Relaxed structures from a DFT study of the gas-phase silylation TiBr4 + Si2H6 → Ti(SiH3)Br3 + SiH3Br

They can include metastable forms and fragments. Learned potentials proposed many of the starting structures.

A free molecule (3 Br, 3 H, 1 Si and 1 Ti atoms, singlet), relaxed in ωB97X-D3(BJ):
8
pbc="F F F"
Ti 0.886 -0.238 -0.992
Br -0.213 1.044 -2.571
Br 2.701 0.666 0.12
Br 0.598 -2.532 -1
Si -0.756 0.202 0.846
H -0.807 1.663 1.106
H -2.094 -0.286 0.423
H -0.315 -0.518 2.068
